Relaxed point defects in AlInAs2 (Pca21)

Each is one defect in a periodic cell, named by the atoms that it adds and removes. Nearby atoms may have rearranged, and its site needn't be the most stable one. Unless it was free, the lattice is the bulk crystal's, which may come from another functional.

One interstitial As atom (Al16As33In16, charge -1), loosely relaxed in r2SCAN:
65
Lattice="7.1827 -8.3221 0 -7.1827 -8.3221 0 0 0 -13.6181" pbc="T T T"
In -0.602 -13.528 -13.58
In 2.976 -11.468 -13.6
Al -4.23 -7.254 -13.603
In -0.625 -5.251 -13.612
Al -0.615 -1.061 -13.597
As -5.669 -7.408 -11.494
As -3.449 -6.228 -11.465
As -0.647 -9.487 -11.191
As 2.883 -7.111 -11.183
As -0.904 -1.241 -11.146
As -4.166 -11.485 -11.021
As 2.881 -11.49 -10.955
As -0.463 -5.039 -10.973
As -0.701 -13.291 -10.945
Al 1.674 -13.568 -10.288
In 5.35 -7.256 -10.258
Al -1.898 -11.341 -10.216
In 1.794 -9.277 -10.227
Al 1.829 -5.132 -10.231
Al -1.973 -3.236 -10.246
In -5.62 -9.541 -10.122
In -1.593 -7.331 -10.143
As 1.703 -13.679 -7.821
As -1.895 -11.335 -7.767
As 1.726 -5.317 -7.781
As -1.911 -3.047 -7.786
As 1.851 -9.26 -7.581
As 5.43 -7.405 -7.601
As -5.354 -9.296 -7.53
As -1.722 -7.408 -7.533
In 0.585 -11.473 -6.876
Al 0.573 -15.62 -6.823
Al -2.996 -9.387 -6.802
Al 4.187 -9.386 -6.818
Al 0.62 -7.294 -6.801
In -3.043 -5.222 -6.834
In 4.174 -5.218 -6.817
In 0.539 -3.173 -6.819
As 0.655 -15.513 -4.361
As -2.934 -9.492 -4.354
As 0.691 -7.186 -4.352
As 4.267 -9.492 -4.346
As 0.521 -11.558 -4.225
As -3.081 -5.122 -4.191
As 4.118 -5.107 -4.175
As 0.5 -3.269 -4.184
Al 1.77 -13.524 -3.433
Al -1.797 -11.459 -3.42
In -5.411 -9.406 -3.433
In 1.797 -9.39 -3.409
In -1.781 -7.303 -3.439
In 5.385 -7.293 -3.387
Al 1.794 -5.209 -3.406
Al -1.82 -3.163 -3.397
As 1.824 -13.617 -0.999
As -1.738 -11.353 -0.97
As 1.842 -5.314 -0.965
As -1.747 -3.047 -0.944
As -5.469 -9.261 -0.819
As 1.717 -9.271 -0.775
As -1.89 -7.418 -0.832
As 5.31 -7.398 -0.749
In -4.207 -11.432 -0.057
Al -0.63 -9.361 -0.046
Al 2.961 -7.285 -0.023

One interstitial As atom (Al16As33In16, charge -3), relaxed in r2SCAN:
65
Lattice="7.1827 -8.3221 0 -7.1827 -8.3221 0 0 0 -13.6181" pbc="T T T"
Al 2.915 -7.302 -13.602
As -0.682 -9.481 -11.203
As -4.258 -7.18 -11.174
As -0.677 -1.103 -11.163
As -4.111 -11.573 -11.067
As 3.055 -11.556 -11.07
As 2.883 -7.179 -11.14
As -0.533 -13.413 -10.998
As -0.542 -5.054 -11.03
Al 1.792 -13.514 -10.239
Al -1.808 -11.446 -10.21
In -5.381 -9.405 -10.233
In 1.773 -9.399 -10.226
In -1.773 -7.269 -10.248
In 5.37 -7.258 -10.162
Al 1.776 -5.182 -10.242
Al -1.813 -3.092 -10.245
As 1.736 -13.617 -7.822
As -1.929 -11.213 -7.758
As 1.754 -5.283 -7.797
As -1.895 -3.008 -7.793
As -5.325 -9.281 -7.642
As 1.882 -9.287 -7.595
As -1.654 -7.344 -7.646
As 5.543 -7.348 -7.538
In 0.543 -11.484 -6.883
Al 0.656 -7.279 -6.884
In 0.571 -3.1 -6.877
Al 4.232 -9.317 -6.846
In 4.223 -5.166 -6.847
In -3.004 -5.223 -6.701
Al 0.757 -15.607 -6.578
Al -3.036 -9.168 -6.608
As -4.281 -7.303 -5.276
As 4.122 -9.458 -4.376
As 0.685 -7.18 -4.411
As 0.121 -15.511 -4.155
As 0.667 -11.84 -4.247
As -2.602 -9.73 -4.212
As 3.975 -5.015 -4.207
As 0.606 -3.07 -4.219
As -2.792 -4.82 -4.048
Al 1.998 -13.877 -3.656
In -5.241 -9.183 -3.574
In 1.645 -9.498 -3.517
In -1.837 -7.262 -3.548
Al 1.688 -5.139 -3.471
Al -1.585 -11.705 -3.382
Al -1.648 -2.852 -3.379
In 4.937 -7.242 -3.318
As 1.912 -13.709 -1.095
As -1.665 -11.431 -0.951
As 1.84 -5.323 -1.008
As -5.431 -9.247 -0.85
As -1.681 -2.944 -0.934
As 1.708 -9.287 -0.841
As -1.849 -7.404 -0.829
As 5.233 -7.393 -0.704
In -4.168 -11.452 -0.104
In 2.998 -11.494 -0.119
Al -0.612 -9.391 -0.054
In -0.611 -5.199 -0.06
In -0.522 -13.594 -0.026
Al -4.169 -7.3 -0.018
Al -0.577 -0.991 0.001

One interstitial As atom (Al16As33In16, charge +2, atomic moments summing to 0.5 μB), loosely relaxed in r2SCAN:
65
Lattice="7.1827 -8.3221 0 -7.1827 -8.3221 0 0 0 -13.6181" pbc="T T T"
As -3.125 -5.279 -12.155
As -0.674 -9.511 -11.185
As 2.981 -7.186 -11.183
As -0.658 -1.139 -11.172
As -4.315 -7.225 -11.116
As -0.547 -13.422 -11.003
As -4.063 -11.585 -11.034
As 3.071 -11.566 -10.979
As -0.46 -5.108 -10.97
Al -1.775 -11.469 -10.193
In 1.72 -9.237 -10.179
In 5.421 -7.287 -10.183
Al 1.894 -5.223 -10.19
Al -1.73 -3.121 -10.177
Al 1.714 -13.533 -10.139
In -5.463 -9.607 -10.104
In -1.726 -7.344 -10.136
As -1.856 -11.341 -7.763
As 1.762 -5.314 -7.756
As 1.75 -13.634 -7.722
As -1.835 -3.02 -7.747
As 1.894 -9.283 -7.566
As 5.474 -7.391 -7.569
As -5.292 -9.264 -7.532
As -1.707 -7.385 -7.532
Al 0.613 -15.611 -6.809
In 0.585 -11.454 -6.814
Al -2.947 -9.377 -6.793
Al 4.238 -9.371 -6.808
Al 0.64 -7.286 -6.816
In -2.975 -5.192 -6.796
In 4.211 -5.208 -6.807
In 0.608 -3.152 -6.785
As 0.66 -15.506 -4.356
As 0.663 -7.164 -4.352
As -2.919 -9.466 -4.334
As 4.266 -9.471 -4.345
As 0.523 -11.536 -4.188
As -3.073 -5.082 -4.169
As 4.136 -5.087 -4.183
As 0.526 -3.24 -4.158
Al 1.771 -13.516 -3.471
In 1.793 -9.356 -3.461
Al -1.795 -11.442 -3.427
In -5.391 -9.371 -3.445
In -1.809 -7.26 -3.425
In 5.383 -7.276 -3.424
Al 1.817 -5.197 -3.449
Al -1.805 -3.127 -3.411
As 1.768 -13.605 -1.017
As -1.731 -11.316 -0.978
As 1.936 -5.284 -0.998
As -1.761 -3.02 -0.94
As -5.493 -9.269 -0.805
As 1.659 -9.155 -0.818
As -1.896 -7.35 -0.753
As 5.308 -7.399 -0.784
In 2.881 -11.345 -0.163
In -4.169 -11.403 -0.052
Al -4.292 -7.271 -0.083
In -0.475 -5.185 -0.067
In -0.656 -13.519 -0.028
Al -0.652 -9.341 -0.03
Al 2.997 -7.264 -0.027
Al -0.626 -1.042 -0.024

One interstitial As atom (Al16As33In16, charge -2, atomic moments summing to 0.5 μB), relaxed in r2SCAN:
65
Lattice="7.1827 -8.3221 0 -7.1827 -8.3221 0 0 0 -13.6181" pbc="T T T"
Al 2.93 -7.306 -13.612
As -0.687 -9.471 -11.182
As -4.264 -7.168 -11.171
As 2.89 -7.173 -11.152
As -0.678 -1.112 -11.179
As 3.056 -11.549 -11.067
As -0.539 -13.406 -11.004
As -4.117 -11.564 -11.049
As -0.542 -5.067 -11.016
Al 1.786 -13.503 -10.252
Al -1.809 -3.097 -10.26
Al -1.81 -11.44 -10.206
In -5.388 -9.39 -10.248
In 1.777 -9.387 -10.235
In -1.792 -7.268 -10.226
In 5.37 -7.26 -10.197
Al 1.779 -5.184 -10.239
As 1.728 -13.568 -7.826
As -1.94 -11.201 -7.753
As 1.744 -5.276 -7.792
As -1.874 -2.97 -7.811
As 1.868 -9.256 -7.603
As -5.343 -9.243 -7.645
As -1.697 -7.329 -7.606
As 5.512 -7.335 -7.573
In 0.53 -11.438 -6.873
Al 4.218 -9.308 -6.86
Al 0.635 -7.262 -6.861
In 4.215 -5.152 -6.854
In 0.586 -3.084 -6.878
In -3.002 -5.15 -6.763
Al 0.702 -15.552 -6.678
Al -3.072 -9.169 -6.614
As -4.346 -7.272 -5.211
As 4.138 -9.538 -4.398
As 0.716 -7.195 -4.391
As 0.178 -15.509 -4.219
As 0.659 -11.808 -4.243
As -2.636 -9.717 -4.218
As 4.035 -5.065 -4.204
As 0.644 -3.105 -4.223
As -2.791 -4.897 -4.092
Al 1.983 -13.828 -3.621
In 1.676 -9.5 -3.485
In -5.236 -9.233 -3.498
In -1.781 -7.294 -3.486
Al 1.742 -5.163 -3.456
Al -1.592 -11.694 -3.378
In 4.964 -7.338 -3.352
Al -1.618 -2.93 -3.403
As 1.905 -13.707 -1.086
As 1.851 -5.326 -0.998
As -1.687 -2.978 -0.955
As -1.671 -11.421 -0.947
As -5.434 -9.253 -0.819
As 1.71 -9.292 -0.825
As -1.849 -7.409 -0.801
As 5.25 -7.403 -0.734
In -4.165 -11.462 -0.082
In 2.998 -11.497 -0.111
In -0.532 -13.59 -0.033
Al -0.61 -9.394 -0.032
Al -4.175 -7.295 -0.013
In -0.599 -5.209 -0.043
Al -0.592 -1.015 -0.016

One interstitial Al atom (Al17As32In16, charge +3), relaxed in r2SCAN:
65
Lattice="7.1827 -8.3221 0 -7.1827 -8.3221 0 0 0 -13.6181" pbc="T T T"
As -0.633 -9.542 -11.187
As -4.322 -7.171 -11.18
As 2.916 -7.196 -11.174
As -0.669 -1.118 -11.171
As -0.533 -13.42 -10.995
As 3.036 -11.562 -11.005
As -4.121 -11.537 -11.014
As -0.546 -5.104 -10.973
In -1.873 -7.428 -10.376
In -5.401 -9.385 -10.253
Al 1.863 -5.201 -10.291
Al -1.847 -3.051 -10.307
Al 1.782 -13.515 -10.23
Al -1.807 -11.481 -10.247
In 1.811 -9.374 -10.232
In 5.376 -7.26 -10.25
Al -0.661 -5.182 -8.501
As 1.664 -13.621 -7.786
As -1.878 -11.297 -7.797
As 1.706 -5.293 -7.774
As -1.815 -3.069 -7.778
As 1.877 -9.31 -7.597
As -5.312 -9.181 -7.621
As 5.429 -7.399 -7.609
As -1.683 -7.331 -7.626
Al 0.57 -15.585 -6.789
In 0.561 -11.449 -6.784
Al -3.023 -9.379 -6.787
Al 4.173 -9.326 -6.758
Al 0.676 -7.364 -6.745
In -3.18 -5.203 -6.673
In 4.31 -5.173 -6.74
In 0.692 -2.986 -6.682
As 0.65 -15.489 -4.343
As -2.935 -9.464 -4.347
As 4.255 -9.476 -4.329
As 0.665 -7.186 -4.316
As 0.514 -11.557 -4.168
As -3.074 -5.099 -4.09
As 4.104 -5.093 -4.145
As 0.529 -3.221 -4.105
Al 1.757 -13.523 -3.391
Al -1.804 -11.441 -3.412
In 1.785 -9.392 -3.398
In -5.395 -9.332 -3.388
In -1.8 -7.302 -3.392
In 5.383 -7.281 -3.391
Al 1.784 -5.21 -3.399
Al -1.807 -3.114 -3.391
As 1.829 -13.637 -0.953
As -1.751 -11.355 -0.969
As 1.867 -5.315 -0.946
As -1.762 -3.001 -0.936
As -5.48 -9.263 -0.768
As 1.709 -9.27 -0.775
As -1.905 -7.432 -0.752
As 5.29 -7.391 -0.768
In -0.625 -5.23 -0.206
In -0.622 -13.534 -0.02
In 2.957 -11.46 -0.03
In -4.197 -11.433 -0.039
Al -0.616 -9.399 -0.037
Al -4.249 -7.285 -0.027
Al 2.961 -7.308 -0.022
Al -0.625 -1.027 -0.02

One interstitial In atom (Al16As32In17, charge +3), loosely relaxed in r2SCAN:
65
Lattice="7.1827 -8.3221 0 -7.1827 -8.3221 0 0 0 -13.6181" pbc="T T T"
In -0.631 -13.523 -13.581
Al -0.676 -9.335 -13.597
Al 3.026 -7.279 -13.609
Al -0.661 -1.057 -13.599
In -2.979 -5.212 -12.493
As -0.687 -9.506 -11.151
As 2.933 -7.178 -11.164
As -4.299 -7.197 -11.133
As -0.689 -1.132 -11.142
As -0.572 -13.42 -10.961
As -4.123 -11.573 -11.001
As 3.042 -11.568 -10.977
As -0.586 -5.107 -10.972
Al -1.816 -11.468 -10.175
In 1.73 -9.274 -10.173
In 5.381 -7.278 -10.158
Al 1.82 -5.22 -10.22
Al 1.71 -13.538 -10.149
In -5.455 -9.505 -10.132
In -1.785 -7.376 -10.101
Al -1.792 -3.076 -10.144
As 1.699 -5.305 -7.787
As 1.709 -13.633 -7.728
As -1.884 -11.334 -7.747
As -1.887 -3.011 -7.727
As 1.853 -9.281 -7.557
As -5.328 -9.248 -7.533
As -1.749 -7.382 -7.511
As 5.437 -7.385 -7.547
Al 0.582 -15.597 -6.788
In 0.561 -11.462 -6.798
Al -2.987 -9.377 -6.787
Al 4.192 -9.358 -6.794
Al 0.6 -7.283 -6.826
In -3.028 -5.191 -6.805
In 4.163 -5.198 -6.829
In 0.566 -3.135 -6.814
As 0.637 -7.159 -4.365
As 0.65 -15.488 -4.325
As -2.936 -9.471 -4.322
As 4.248 -9.459 -4.33
As 0.513 -11.557 -4.159
As -3.092 -5.074 -4.177
As 4.117 -5.078 -4.195
As 0.495 -3.236 -4.177
In -5.416 -9.376 -3.472
In 1.767 -9.358 -3.499
In -1.835 -7.25 -3.462
Al 1.793 -5.192 -3.498
Al 1.786 -13.519 -3.422
Al -1.809 -11.445 -3.418
In 5.365 -7.263 -3.425
Al -1.829 -3.127 -3.432
As -1.702 -11.328 -0.964
As 2.007 -5.302 -1.038
As 1.836 -13.637 -0.93
As -1.805 -3.026 -0.941
As -5.548 -9.383 -0.828
As 1.611 -9.089 -0.848
As -1.951 -7.363 -0.769
As 5.33 -7.391 -0.782
In 2.804 -11.238 -0.143
Al -4.358 -7.447 -0.068
In -0.375 -5.174 -0.146
In -4.13 -11.429 -0.007

One interstitial In atom (Al16As32In17, charge +1), relaxed in r2SCAN:
65
Lattice="7.1827 -8.3221 0 -7.1827 -8.3221 0 0 0 -13.6181" pbc="T T T"
Al -0.589 -9.311 -13.612
In 0.52 -15.584 -12.357
As -0.647 -9.478 -11.159
As 2.875 -7.18 -11.154
As -4.142 -7.182 -11.108
As -0.729 -1.215 -11.118
As -0.574 -13.364 -10.973
As -4.112 -11.572 -10.994
As 3.062 -11.555 -10.983
As -0.499 -5.075 -10.995
Al 1.813 -13.505 -10.194
Al -1.823 -11.386 -10.177
In -5.367 -9.427 -10.165
In 1.803 -9.387 -10.195
In -1.661 -7.274 -10.154
Al 1.801 -5.196 -10.204
Al -1.83 -3.202 -10.158
In 5.286 -7.284 -10.142
As 1.728 -13.636 -7.755
As 1.74 -5.312 -7.761
As -1.854 -11.326 -7.742
As -1.863 -3.033 -7.728
As 1.879 -9.265 -7.567
As -5.313 -9.266 -7.55
As -1.687 -7.384 -7.54
As 5.457 -7.386 -7.533
Al 0.618 -15.61 -6.805
In 0.606 -11.446 -6.808
Al -2.966 -9.352 -6.818
Al 4.206 -9.377 -6.798
Al 0.644 -7.289 -6.792
In -3.003 -5.22 -6.807
In 4.183 -5.19 -6.806
In 0.6 -3.142 -6.807
As -2.92 -9.448 -4.365
As 0.671 -15.501 -4.343
As 4.264 -9.479 -4.337
As 0.701 -7.178 -4.335
As 0.538 -11.552 -4.17
As -3.066 -5.107 -4.178
As 4.126 -5.078 -4.171
As 0.529 -3.246 -4.172
Al -1.797 -11.42 -3.467
Al 1.795 -13.524 -3.42
In -5.384 -9.383 -3.444
In 1.804 -9.376 -3.397
In -1.769 -7.271 -3.438
In 5.381 -7.275 -3.434
Al 1.807 -5.196 -3.41
Al -1.8 -3.145 -3.444
As 1.83 -13.619 -0.959
As -1.813 -11.165 -1.026
As 1.871 -5.31 -0.962
As -1.773 -3.071 -0.994
As -5.47 -9.277 -0.799
As 1.729 -9.27 -0.759
As 5.287 -7.365 -0.783
As -1.812 -7.349 -0.797
In -0.727 -13.309 -0.133
Al -0.683 -1.127 -0.057
In 2.981 -11.456 -0.001
In -4.221 -11.447 -0.009
Al -4.118 -7.286 -0.041
Al 2.962 -7.286 -0.001
In -0.562 -5.181 -0.004

One interstitial In atom (Al16As32In17, charge +2, atomic moments summing to 0.6 μB), relaxed in r2SCAN:
65
Lattice="7.1827 -8.3221 0 -7.1827 -8.3221 0 0 0 -13.6181" pbc="T T T"
In 2.974 -11.453 -13.612
In -4.231 -11.446 -13.614
Al -0.575 -9.316 -13.614
Al 2.97 -7.286 -13.607
In 0.507 -15.585 -12.377
As -0.653 -9.481 -11.161
As -4.202 -7.179 -11.137
As 2.88 -7.177 -11.149
As -0.685 -1.184 -11.14
As -0.54 -13.391 -10.984
As -4.111 -11.584 -10.991
As 3.066 -11.535 -10.98
As -0.517 -5.072 -10.995
Al 1.829 -13.481 -10.175
Al -1.824 -11.399 -10.185
In 1.798 -9.375 -10.177
In -1.665 -7.281 -10.154
Al 1.793 -5.202 -10.19
Al -1.831 -3.185 -10.157
In -5.345 -9.444 -10.139
In 5.278 -7.283 -10.116
As -1.85 -11.34 -7.751
As 1.739 -5.312 -7.754
As 1.73 -13.63 -7.749
As -1.855 -3.017 -7.73
As 1.875 -9.263 -7.557
As -5.312 -9.267 -7.538
As -1.705 -7.381 -7.544
As 5.463 -7.385 -7.522
Al 0.624 -15.606 -6.808
In 0.604 -11.445 -6.802
Al -2.966 -9.364 -6.821
Al 4.203 -9.371 -6.792
Al 0.637 -7.287 -6.797
In -3.003 -5.206 -6.809
In 4.181 -5.192 -6.799
In 0.602 -3.144 -6.797
As -2.925 -9.452 -4.364
As 0.671 -15.494 -4.347
As 4.262 -9.473 -4.33
As 0.695 -7.174 -4.342
As 0.536 -11.549 -4.163
As -3.072 -5.101 -4.177
As 4.124 -5.084 -4.163
As 0.532 -3.242 -4.161
Al -1.799 -11.426 -3.473
In -5.392 -9.369 -3.455
In -1.773 -7.269 -3.46
Al -1.801 -3.141 -3.452
Al 1.789 -13.524 -3.426
In 1.798 -9.37 -3.407
In 5.391 -7.274 -3.44
Al 1.804 -5.199 -3.411
As -1.821 -11.162 -1.025
As 1.88 -5.312 -0.961
As -1.785 -3.104 -1
As 1.831 -13.633 -0.949
As -5.482 -9.256 -0.783
As 1.74 -9.265 -0.767
As -1.795 -7.363 -0.815
As 5.307 -7.376 -0.77
In -0.732 -13.302 -0.148
Al -4.086 -7.282 -0.064
Al -0.701 -1.168 -0.077
In -0.554 -5.198 -0.008

In in place of one As atom (Al16As31In17, charge -2), loosely relaxed in r2SCAN:
64
Lattice="7.1827 -8.3221 0 -7.1827 -8.3221 0 0 0 -13.6181" pbc="T T T"
In -0.605 -13.549 -13.587
In -4.183 -11.413 -13.587
In 3.027 -11.449 -13.598
Al -0.602 -9.366 -13.603
Al -4.198 -7.287 -13.597
Al 2.97 -7.257 -13.608
In -0.601 -5.143 -13.588
As 2.866 -7.114 -11.153
In -0.693 -1.242 -11.248
As -0.648 -9.489 -11.148
As -4.182 -7.176 -11.136
As -0.559 -13.442 -10.961
As 2.984 -11.604 -10.959
As -4.052 -11.532 -10.955
As -0.548 -5.046 -10.952
Al 1.755 -13.585 -10.252
In -1.714 -7.268 -10.257
Al -1.745 -11.468 -10.237
In -5.413 -9.352 -10.194
In 1.822 -9.351 -10.245
In 5.374 -7.346 -10.225
Al 1.782 -5.14 -10.247
Al -1.903 -3.164 -10.145
As 1.726 -13.656 -7.78
As -1.834 -11.337 -7.776
As 1.735 -5.288 -7.782
As -1.9 -3.056 -7.696
As 1.875 -9.253 -7.581
As -1.69 -7.39 -7.594
As -5.251 -9.245 -7.525
As 5.445 -7.362 -7.538
Al 0.607 -15.621 -6.804
In 0.617 -11.461 -6.825
Al -2.923 -9.364 -6.803
Al 4.209 -9.355 -6.804
Al 0.631 -7.269 -6.816
In -3.013 -5.253 -6.803
In 4.186 -5.183 -6.822
In 0.599 -3.1 -6.843
As 0.658 -15.493 -4.339
As -2.849 -9.459 -4.345
As 4.251 -9.469 -4.345
As 0.693 -7.155 -4.338
As 0.55 -11.562 -4.168
As -3.08 -5.139 -4.173
As 4.101 -5.032 -4.186
As 0.526 -3.214 -4.192
In -5.333 -9.358 -3.452
Al -1.82 -3.16 -3.465
Al 1.792 -13.541 -3.38
Al -1.772 -11.44 -3.386
In 1.8 -9.365 -3.388
In -1.763 -7.272 -3.36
In 5.348 -7.235 -3.446
Al 1.791 -5.163 -3.393
As -1.748 -3.024 -1.049
As 1.857 -13.632 -0.932
As -1.717 -11.342 -0.94
As 1.853 -5.278 -0.943
As 1.734 -9.257 -0.751
As -5.426 -9.244 -0.845
As 5.285 -7.36 -0.84
As -1.845 -7.367 -0.729
Al -0.61 -1.028 -0.148

In in place of one As atom (Al16As31In17, charge -1, atomic moments summing to 0.5 μB), relaxed in r2SCAN:
64
Lattice="7.1827 -8.3221 0 -7.1827 -8.3221 0 0 0 -13.6181" pbc="T T T"
In -4.211 -11.416 -13.601
In 3.01 -11.446 -13.611
Al -0.616 -9.36 -13.613
Al -4.232 -7.292 -13.601
Al 2.968 -7.261 -13.612
In -0.618 -5.168 -13.615
In -0.692 -1.242 -11.272
As -0.622 -9.48 -11.152
As -4.251 -7.184 -11.13
As 2.992 -7.146 -11.148
As -0.515 -13.316 -10.993
As 3.086 -11.566 -10.968
As -4.111 -11.518 -10.958
As -0.509 -5.182 -10.976
Al 1.799 -13.516 -10.242
Al -1.786 -11.41 -10.219
In 1.86 -9.344 -10.235
In -1.776 -7.328 -10.231
In 5.537 -7.227 -10.235
Al 1.829 -5.201 -10.239
In -5.41 -9.344 -10.067
Al -1.775 -3.284 -10.143
As 1.726 -13.64 -7.781
As -1.843 -11.33 -7.764
As 1.736 -5.305 -7.781
As -1.874 -3.063 -7.71
As 1.878 -9.255 -7.584
As -1.702 -7.396 -7.582
As 5.463 -7.363 -7.563
As -5.269 -9.25 -7.456
Al 0.606 -15.597 -6.786
In 0.614 -11.452 -6.82
Al -2.926 -9.365 -6.776
Al 4.216 -9.359 -6.834
Al 0.628 -7.279 -6.813
In -3.018 -5.249 -6.803
In 4.183 -5.188 -6.828
In 0.601 -3.132 -6.81
As 4.254 -9.469 -4.371
As 0.656 -15.485 -4.328
As -2.88 -9.461 -4.324
As 0.68 -7.161 -4.337
As 0.538 -11.552 -4.166
As -3.087 -5.135 -4.18
As 4.095 -5.036 -4.197
As 0.522 -3.226 -4.172
In 5.343 -7.235 -3.472
Al -1.828 -3.16 -3.48
Al 1.787 -13.526 -3.384
Al -1.785 -11.439 -3.39
In -5.364 -9.361 -3.432
In 1.803 -9.362 -3.397
In -1.778 -7.273 -3.367
Al 1.79 -5.178 -3.393
As -1.771 -3.045 -1.06
As 1.848 -13.628 -0.936
As -1.746 -11.329 -0.943
As 5.266 -7.333 -0.865
As 1.84 -5.288 -0.94
As 1.723 -9.253 -0.754
As -5.476 -9.248 -0.812
As -1.88 -7.379 -0.736
Al -0.691 -1.021 -0.198
In -0.613 -13.525 0

As in place of one Al atom (Al31As65In32, charge +2), relaxed in r2SCAN:
128
Lattice="0 8.3221 -13.6181 0 8.3221 13.6181 14.3653 8.3221 0" pbc="T T T"
As 2.911 9.467 -11.142
As 13.689 15.491 -11.143
As 6.654 11.536 -10.97
As 10.244 13.387 -10.968
In 5.371 9.349 -10.207
Al 1.777 11.428 -10.202
Al 5.35 13.465 -10.245
In 9.054 15.6 -10.218
In 12.591 17.693 -10.201
As 1.734 11.334 -7.752
As 8.925 11.33 -7.754
As 12.508 13.63 -7.759
As 5.341 13.652 -7.796
As 1.869 7.388 -7.57
As 5.469 9.255 -7.573
As 9.049 15.705 -7.585
As 12.648 17.576 -7.57
In 0.6 5.2 -6.815
Al 4.205 7.285 -6.823
Al 0.619 9.359 -6.804
Al 7.806 9.358 -6.823
In 4.197 11.448 -6.836
In 11.384 11.442 -6.812
In 7.787 13.512 -6.822
Al 11.397 15.602 -6.811
As 4.242 7.172 -4.349
As 0.666 9.475 -4.337
As 7.868 9.486 -4.348
As 4.258 15.487 -4.346
As 11.442 15.492 -4.345
As 7.851 17.783 -4.348
As 0.531 5.082 -4.174
As 4.124 11.566 -4.176
As 11.311 11.563 -4.171
As 0.532 13.404 -4.16
As 7.714 13.412 -4.182
As 11.31 19.876 -4.171
In 5.394 9.362 -3.492
Al 1.796 3.129 -3.402
In 1.768 7.274 -3.418
In 12.568 9.382 -3.402
Al 1.797 11.437 -3.403
Al 8.991 11.463 -3.417
Al 5.396 13.523 -3.41
Al 12.571 13.526 -3.405
In 1.789 15.594 -3.402
In 8.981 15.593 -3.405
In 12.563 17.685 -3.404
Al 8.989 19.748 -3.424
Al 12.57 21.831 -3.398
As 9.043 11.348 -0.964
As 5.428 13.633 -0.955
As 12.63 13.627 -0.953
As 9.042 19.621 -0.971
As 1.851 2.999 -0.949
As 5.419 5.268 -0.94
As 1.887 11.317 -0.949
As 12.622 21.95 -0.945
As 1.698 7.382 -0.777
As 8.911 7.361 -0.777
As 12.455 9.229 -0.766
As 5.306 9.287 -0.79
As 1.703 15.71 -0.761
As 8.896 15.703 -0.768
As 5.294 17.566 -0.776
As 12.493 17.568 -0.768
In 2.908 5.203 0.037
As 6.546 7.277 -0.011
Al 2.925 9.322 0.049
Al 10.137 9.414 0.042
In 13.742 11.435 0.002
In 6.628 11.498 0.026
In 2.974 13.526 0.008
In 10.185 13.534 0.006
Al 6.568 15.599 0.011
Al 13.731 15.596 0.017
Al 2.961 17.674 0.016
Al 10.163 17.658 0.01
In 6.625 19.699 0.03
In 13.77 19.745 0.004
In 10.185 21.756 0.029
Al 13.734 23.921 0.017
As 6.508 7.194 2.488
As 2.891 9.463 2.495
As 10.106 9.495 2.489
As 6.515 15.495 2.473
As 13.69 15.49 2.48
As 10.106 17.791 2.473
As 6.655 11.583 2.649
As 13.825 11.56 2.64
As 3.051 13.409 2.64
As 10.241 13.411 2.641
As 13.829 19.874 2.642
As 3.029 5.083 2.652
In 1.773 7.268 3.443
In 5.346 9.445 3.408
Al 1.782 11.458 3.421
Al 8.979 11.462 3.427
Al 5.368 13.541 3.408
Al 12.564 13.521 3.418
In 1.789 15.592 3.414
In 8.983 15.597 3.407
In 12.572 17.687 3.418
Al 8.979 19.748 3.423
Al 12.579 21.838 3.414
As 1.738 11.332 5.871
As 8.923 11.332 5.866
As 5.326 13.637 5.858
As 12.507 13.633 5.868
As 5.47 9.249 6.036
As 9.06 15.711 6.045
As 1.868 7.385 6.067
As 12.649 17.573 6.054
In 0.594 5.192 6.816
Al 4.206 7.279 6.804
Al 0.617 9.363 6.822
Al 7.806 9.361 6.803
In 11.383 11.443 6.806
In 4.195 11.455 6.808
In 7.785 13.524 6.778
Al 11.393 15.603 6.819
As 0.674 9.473 9.29
As 11.453 15.494 9.297
As 7.725 13.392 9.429
As 4.135 11.567 9.474
In 8.959 15.589 10.135
In 5.388 9.359 10.202
Al 5.412 13.551 10.16
